Relaxed surfaces of KBa7Sc4Nb4O24 (P-43m)

Miller indices refer to the conventional cell with roughly a = 8.2 Å. A slab's termination, or an adsorbate's site, needn't be the most stable one. Unless it was free, the lattice is the bulk crystal's, which may come from another functional.

A (100) slab (14 Ba, 2 K, 8 Nb, 48 O and 8 Sc atoms), relaxed in r2SCAN with the first 40 atoms held:
80
Lattice="8.2317 0 0 0 8.2317 0 0 0 30.2877" pbc="T T F"
O 6.171 2.061 12.023
O 2.061 6.171 12.023
Ba 0 0 12.079
Ba 4.116 0 12.079
O 2.061 2.061 12.134
Ba 0 4.116 12.079
Ba 4.116 4.116 12.079
O 6.171 6.171 12.134
O 2.084 0.063 14.111
O 0.063 2.084 14.111
O 4.06 2.061 14.134
Sc 6.177 2.055 14.14
O 2.061 4.06 14.134
O 6.171 4.171 14.134
O 8.169 6.148 14.111
Sc 2.055 6.177 14.14
O 4.171 6.171 14.134
O 6.148 8.169 14.111
Nb 2.039 2.039 14.156
Nb 6.193 6.193 14.156
O 2.084 2.084 16.132
O 6.148 6.148 16.132
K 0 0 16.195
Ba 4.116 0 16.195
Ba 0 4.116 16.195
Ba 4.116 4.116 16.195
O 6.148 2.084 16.257
O 2.084 6.148 16.257
Nb 6.193 2.039 18.233
Sc 2.055 2.055 18.249
Nb 2.039 6.193 18.233
Sc 6.177 6.177 18.249
O 6.148 0.063 18.278
O 4.171 2.061 18.256
O 8.169 2.084 18.278
O 6.171 4.06 18.256
O 2.061 4.171 18.256
O 0.063 6.148 18.278
O 4.06 6.171 18.256
O 2.084 8.169 18.278
O 2.178 2.178 7.933
O 6.054 6.054 7.933
K 0 0 8.03
O 6.106 2.126 8.031
O 2.126 6.106 8.031
Ba 4.116 0 8.078
Ba 0 4.116 8.078
Ba 4.116 4.116 8.074
O 6.138 0.06 9.994
Nb 6.193 2.038 9.955
Sc 2.058 2.058 9.966
O 4.174 2.056 10.027
O 8.172 2.094 9.994
O 6.176 4.058 10.027
O 2.056 4.174 10.027
O 0.06 6.138 9.994
Nb 2.038 6.193 9.955
O 4.058 6.176 10.027
Sc 6.174 6.174 9.966
O 2.094 8.172 9.994
Ba 0 0 20.338
Ba 4.116 0 20.341
O 6.17 2.062 20.322
Ba 0 4.116 20.341
Ba 4.116 4.116 20.322
O 2.062 6.17 20.322
O 2.057 2.057 20.368
O 6.174 6.174 20.368
Nb 2.058 2.058 22.239
Nb 6.173 6.173 22.239
Sc 6.172 2.059 22.312
Sc 2.059 6.172 22.312
O 2.056 0.086 22.374
O 0.086 2.056 22.374
O 4.028 2.057 22.378
O 2.057 4.028 22.378
O 6.175 4.204 22.378
O 4.204 6.175 22.378
O 8.146 6.176 22.374
O 6.176 8.146 22.374

A (100) slab (14 Ba, 2 K, 8 Nb, 48 O and 8 Sc atoms), relaxed in r2SCAN with the first 40 atoms held:
80
Lattice="8.2317 0 0 0 8.2317 0 0 0 30.2865" pbc="T T F"
O 2.084 2.084 12.008
O 6.148 6.148 12.008
K 0 0 12.071
Ba 4.116 0 12.071
O 6.148 2.084 12.134
Ba 0 4.116 12.071
Ba 4.116 4.116 12.071
O 2.084 6.148 12.134
Nb 6.193 2.039 14.11
Sc 2.055 2.055 14.126
O 4.171 2.061 14.132
O 6.171 4.06 14.132
O 2.061 4.171 14.132
Nb 2.039 6.193 14.11
O 4.06 6.171 14.132
Sc 6.177 6.177 14.126
O 6.148 0.063 14.155
O 8.169 2.084 14.155
O 0.063 6.148 14.155
O 2.084 8.169 14.155
O 6.171 2.061 16.132
O 2.061 6.171 16.132
Ba 0 0 16.187
Ba 4.116 0 16.187
O 2.061 2.061 16.242
Ba 0 4.116 16.187
Ba 4.116 4.116 16.187
O 6.171 6.171 16.242
O 2.084 0.063 18.219
O 0.063 2.084 18.219
O 4.06 2.061 18.242
Sc 6.177 2.055 18.248
O 2.061 4.06 18.242
O 6.171 4.171 18.242
O 8.169 6.148 18.219
Sc 2.055 6.177 18.248
O 4.171 6.171 18.242
O 6.148 8.169 18.219
Nb 2.039 2.039 18.264
Nb 6.193 6.193 18.264
O 6.185 2.046 7.924
O 2.046 6.185 7.924
O 2.066 2.066 8.017
O 6.166 6.166 8.017
Ba 0 0 8.103
Ba 4.116 0 8.076
Ba 0 4.116 8.076
Ba 4.116 4.116 8.097
O 2.086 0.063 9.964
Nb 2.044 2.044 10
O 0.063 2.086 9.964
O 4.062 2.062 9.981
Sc 6.18 2.051 9.972
O 2.062 4.062 9.981
O 6.17 4.169 9.981
O 8.168 6.146 9.964
Sc 2.051 6.18 9.972
O 4.169 6.17 9.981
Nb 6.188 6.188 10
O 6.146 8.168 9.964
K 0 0 20.324
Ba 4.116 0 20.331
O 2.077 2.077 20.301
Ba 0 4.116 20.331
Ba 4.116 4.116 20.335
O 6.155 6.155 20.301
O 6.172 2.06 20.36
O 2.06 6.172 20.36
Nb 6.202 2.029 22.22
Nb 2.029 6.202 22.22
Sc 2.054 2.054 22.3
Sc 6.178 6.178 22.3
O 6.138 0.091 22.415
O 4.199 2.068 22.365
O 8.141 2.094 22.415
O 6.164 4.033 22.365
O 2.068 4.199 22.365
O 0.091 6.138 22.415
O 4.033 6.164 22.365
O 2.094 8.141 22.415

A (310) slab (28 Ba, 4 K, 16 Nb, 96 O and 16 Sc atoms), relaxed in r2SCAN with the first 72 atoms held:
160
Lattice="8.2317 0 0 0 26.0309 0 0 0 26.2021" pbc="T T F"
Sc 2.055 1.304 11.135
O 4.171 1.3 11.143
Nb 6.193 1.314 11.115
Ba 0 7.809 11.139
Ba 4.116 7.809 11.139
Sc 2.055 14.315 11.144
O 4.171 14.319 11.135
O 8.169 14.333 11.107
K 0 20.825 11.139
Ba 4.116 20.825 11.139
O 8.169 1.285 11.172
Nb 6.193 14.305 11.164
O 2.061 5.842 11.736
O 6.148 12.416 11.746
O 2.084 18.828 11.738
O 6.171 5.877 11.842
O 2.084 12.297 11.786
O 2.061 25.329 11.81
O 6.171 25.434 11.775
O 6.148 18.868 11.858
Ba 0 3.905 12.441
Ba 4.116 3.905 12.441
O 0.063 10.38 12.425
O 4.06 10.409 12.439
Sc 6.177 10.417 12.443
Ba 0 16.92 12.441
Ba 4.116 16.92 12.441
Nb 2.039 23.403 12.429
O 4.06 23.432 12.443
Sc 6.177 23.424 12.439
Nb 2.039 10.437 12.453
O 0.063 23.46 12.457
O 6.171 1.932 13.04
O 6.148 14.972 13.024
O 2.061 1.967 13.145
O 6.171 8.407 13.106
O 2.061 8.512 13.071
O 2.084 15.012 13.143
O 6.148 21.424 13.136
O 2.084 21.543 13.096
Ba 0 0 13.742
Ba 4.116 0 13.742
Sc 2.055 6.506 13.747
O 4.171 6.51 13.738
O 8.169 6.524 13.71
K 0 13.015 13.742
Ba 4.116 13.015 13.742
Sc 2.055 19.525 13.738
O 4.171 19.521 13.746
Nb 6.193 19.535 13.718
Nb 6.193 6.496 13.767
O 8.169 19.507 13.775
O 6.148 4.607 14.349
O 2.084 11.019 14.342
O 2.061 24.064 14.34
O 2.084 4.488 14.389
O 2.061 17.519 14.413
O 6.171 17.624 14.378
O 6.171 24.099 14.445
O 6.148 11.059 14.461
O 0.063 2.571 15.028
O 4.06 2.599 15.042
Sc 6.177 2.607 15.046
Ba 0 9.111 15.044
Ba 4.116 9.111 15.044
Nb 2.039 15.594 15.032
O 4.06 15.622 15.046
Sc 6.177 15.614 15.042
Ba 0 22.126 15.044
Ba 4.116 22.126 15.044
Nb 2.039 2.628 15.056
O 0.063 15.651 15.06
O 6.185 9.669 6.921
O 5.846 23.042 7.202
O 2.099 4.283 8.069
O 2.071 17.242 8.116
O 8.227 22.334 8.469
K 0.094 2.529 8.629
Nb 6.176 9.001 8.56
O 0.017 9.284 8.645
O 4.113 9.281 8.641
Nb 6.304 22.051 8.644
Ba 3.955 2.524 8.687
Sc 2.063 8.911 8.718
Ba 0.114 15.545 8.697
Ba 4.014 15.559 8.726
Sc 2.038 21.913 8.736
O 4.022 22.261 8.698
O 6.18 7.169 9.087
O 6.131 20.199 9.054
O 2.154 0.615 9.209
O 2.055 13.756 9.164
O 6.138 0.615 9.311
O 2.071 7.113 9.313
O 6.165 13.683 9.281
O 2.057 20.098 9.288
Nb 2.007 5.14 9.675
Nb 2.038 18.193 9.715
O 4.101 5.115 9.844
O 0.025 18.069 9.818
O 4.094 18.117 9.846
Ba 4.139 24.807 9.821
Ba 0.022 24.892 9.845
O 0.038 5.161 9.878
Ba 4.134 11.797 9.873
Ba 8.218 11.793 9.893
Sc 6.158 5.26 9.951
Sc 6.185 18.314 9.952
O 6.18 9.953 10.311
O 6.19 22.927 10.333
O 6.148 3.208 10.392
O 6.17 16.232 10.35
O 2.063 9.82 10.503
O 2.023 22.849 10.501
O 2.097 3.316 10.573
O 2.058 16.309 10.587
O 6.179 0.585 15.595
O 6.155 13.619 15.615
O 6.196 7.142 15.664
O 6.167 20.113 15.679
O 2.053 0.674 15.814
O 2.073 7.035 15.838
O 2.071 13.727 15.864
O 2.055 19.99 15.868
Sc 2.052 11.646 16.224
Sc 2.057 24.669 16.225
K 0.006 5.13 16.333
O 4.134 11.827 16.34
Ba 0.02 18.143 16.308
Ba 4.096 18.139 16.28
O 8.201 24.817 16.343
Ba 4.083 5.127 16.358
O 8.203 11.797 16.392
O 4.149 24.823 16.351
Nb 6.187 11.761 16.464
Nb 6.183 24.774 16.485
O 2.115 3.167 16.912
O 6.167 9.82 16.883
O 2.07 16.281 16.89
O 6.175 22.823 16.872
O 6.101 3.07 17.037
O 6.177 16.166 17.024
O 2.101 9.74 17.083
O 2.054 22.77 17.096
Ba 4.202 1.358 17.481
Ba 8.1 1.433 17.488
O 4.192 7.637 17.519
Sc 6.167 8.009 17.472
Ba 4.23 14.392 17.481
Ba 8.115 14.37 17.457
O 4.123 20.659 17.541
O 8.215 20.658 17.53
Sc 6.174 21.014 17.463
O 0.014 7.733 17.631
Nb 1.963 7.881 17.566
Nb 2.064 20.939 17.627
O 6.161 12.688 18.079
O 6.187 25.701 18.086
O 2.27 6.959 19.076
O 2.041 20.292 19.271

A (210) slab (21 Ba, 3 K, 12 Nb, 72 O and 12 Sc atoms), relaxed in r2SCAN with the first 48 atoms held:
120
Lattice="8.2317 0 0 0 18.4067 0 0 0 26.844" pbc="T T F"
O 6.148 13.85 11.53
Ba 0 0 11.581
Ba 4.116 0 11.581
O 6.148 4.557 11.632
O 2.084 4.669 11.576
Ba 0 9.203 11.581
Ba 4.116 9.203 11.581
O 2.084 13.737 11.587
O 6.148 16.561 12.434
O 8.169 2.75 12.536
Sc 2.055 2.763 12.497
O 4.171 2.76 12.506
Nb 6.193 2.77 12.476
O 2.061 7.341 12.451
O 6.171 7.39 12.55
O 0.063 11.93 12.49
Nb 2.039 11.99 12.51
O 4.06 11.96 12.5
Sc 6.177 11.969 12.503
O 2.084 16.617 12.546
O 2.061 0.872 13.449
O 6.171 0.971 13.4
Ba 0 5.522 13.422
Ba 4.116 5.522 13.422
O 6.171 10.073 13.444
O 2.061 10.172 13.395
K 0 14.725 13.422
Ba 4.116 14.725 13.422
O 6.171 3.654 14.294
Sc 2.055 8.281 14.347
O 4.171 8.284 14.338
O 8.169 8.294 14.308
O 2.084 12.834 14.298
Nb 2.039 17.46 14.334
O 4.06 17.49 14.344
Sc 6.177 17.482 14.341
O 2.061 3.703 14.393
Nb 6.193 8.274 14.368
O 6.148 12.89 14.41
O 0.063 17.521 14.354
O 6.148 6.487 15.212
Ba 0 1.841 15.263
Ba 4.116 1.841 15.263
O 2.084 6.375 15.268
Ba 0 11.044 15.263
Ba 4.116 11.044 15.263
O 6.148 15.601 15.314
O 2.084 15.713 15.257
O 2.057 2.487 7.816
O 6.324 11.766 7.938
Ba 8.136 7.078 8.109
Ba 0.083 16.388 8.102
O 0.011 0.732 8.57
O 0.027 9.963 8.581
O 4.155 10.213 8.726
O 4.106 0.997 8.802
Nb 2.092 1.053 8.899
O 6.298 5.397 8.863
O 1.947 5.611 8.922
Nb 6.111 10.24 8.897
O 1.846 14.548 8.881
O 6.35 14.796 8.943
Sc 6.177 0.8 9.012
Sc 2.052 9.975 8.999
Ba 4.077 3.946 9.368
Ba 4.127 13.149 9.449
O 6.268 8.317 9.508
O 1.999 17.503 9.512
K 0.049 3.71 9.691
Ba 8.186 12.945 9.724
O 2.02 8.27 9.807
O 6.229 17.472 9.773
O 2.002 1.798 10.603
O 6.218 1.862 10.649
Nb 2.083 6.368 10.634
Sc 6.142 6.413 10.591
O 6.215 10.972 10.613
O 2.029 11.101 10.597
Sc 2.076 15.634 10.59
O 4.049 6.426 10.701
O 0.045 6.529 10.7
O 4.184 15.617 10.681
Nb 6.152 15.602 10.662
O 8.19 15.737 10.682
O 4.075 4.51 16.108
O 4.155 13.732 16.138
O 6.146 0.055 16.232
O 0.058 4.593 16.152
Nb 1.975 4.68 16.218
O 6.13 9.188 16.193
O 2.108 9.273 16.24
O 8.176 13.827 16.187
Nb 6.247 13.853 16.173
O 2.088 18.348 16.236
Sc 6.194 4.639 16.281
Sc 2.044 13.827 16.254
O 2.098 2.777 17.048
O 6.154 11.989 17.055
Ba 4.17 16.511 17.142
Ba 4.048 7.334 17.171
O 6.087 2.701 17.331
O 2.171 11.931 17.338
Ba 0.002 16.305 17.393
K 0.022 7.071 17.644
Sc 2.063 1.053 17.835
Sc 6.189 10.258 17.833
Nb 6.253 0.787 17.944
O 2.308 5.428 17.907
Nb 1.956 10.019 17.944
O 5.998 14.653 17.891
O 5.784 5.598 17.992
O 2.269 14.896 17.966
O 8.208 0.809 18.115
O 0.039 10.069 18.135
O 4.204 10.308 18.248
O 4.08 1.04 18.253
Ba 4.074 13.052 18.728
Ba 4.165 3.8 18.758
O 6.044 17.673 18.913
O 2.308 8.601 19

A (110) slab (14 Ba, 2 K, 8 Nb, 48 O and 8 Sc atoms), relaxed in r2SCAN with the first 32 atoms held:
80
Lattice="8.2317 0 0 0 11.6414 0 0 0 27.378" pbc="T T F"
Sc 2.055 0 12.244
O 4.171 0 12.235
O 8.169 0 12.203
Ba 0 2.91 12.239
Ba 4.116 2.91 12.239
Sc 2.055 5.821 12.234
O 4.171 5.821 12.243
Nb 6.193 5.821 12.212
Ba 0 8.731 12.239
Ba 4.116 8.731 12.239
Nb 6.193 0 12.267
O 8.169 5.821 12.275
O 6.148 1.429 13.632
O 6.148 10.213 13.632
O 2.084 1.518 13.721
O 2.061 4.328 13.736
O 6.171 4.407 13.657
O 6.171 7.235 13.657
O 2.061 7.313 13.736
O 2.084 10.124 13.721
K 0 0 15.15
Ba 4.116 0 15.15
O 0.063 2.947 15.15
Nb 2.039 2.883 15.15
O 4.06 2.915 15.15
Sc 6.177 2.906 15.15
Ba 0 5.821 15.15
Ba 4.116 5.821 15.15
O 0.063 8.695 15.15
O 4.06 8.727 15.15
Sc 6.177 8.736 15.15
Nb 2.039 8.758 15.15
O 2.103 4.372 8.012
O 2.103 7.269 8.012
O 2.086 1.417 8.105
O 2.086 10.225 8.105
Nb 1.985 2.951 9.114
Nb 1.985 8.69 9.114
O 4.194 2.921 9.245
O 8.182 2.858 9.239
K 0.159 5.821 9.234
O 4.194 8.72 9.245
O 8.182 8.783 9.239
Ba 0.199 0 9.294
Ba 3.918 0 9.313
Ba 3.862 5.821 9.27
Sc 6.16 2.918 9.56
Sc 6.16 8.724 9.56
O 6.172 1.376 10.752
O 2.058 1.479 10.784
O 2.09 4.288 10.782
O 6.171 4.423 10.794
O 6.171 7.219 10.794
O 2.09 7.353 10.782
O 2.058 10.163 10.784
O 6.172 10.266 10.752
O 6.129 1.44 16.644
O 2.063 4.296 16.633
O 6.176 4.399 16.625
O 6.176 7.242 16.625
O 2.063 7.346 16.633
O 6.129 10.202 16.644
O 2.063 1.571 16.66
O 2.063 10.071 16.66
Sc 2.026 0 17.803
Sc 2.056 5.821 17.828
Ba 4.309 2.901 18.088
Ba 8.01 2.9 18.077
Ba 4.309 8.74 18.088
Ba 8.01 8.742 18.077
O 0.041 0 18.207
O 4.019 0 18.153
O 0.057 5.821 18.156
O 4.062 5.821 18.161
Nb 6.182 0 18.279
Nb 6.168 5.821 18.294
O 6.14 1.485 19.335
O 6.179 4.331 19.339
O 6.179 7.311 19.339
O 6.14 10.156 19.335
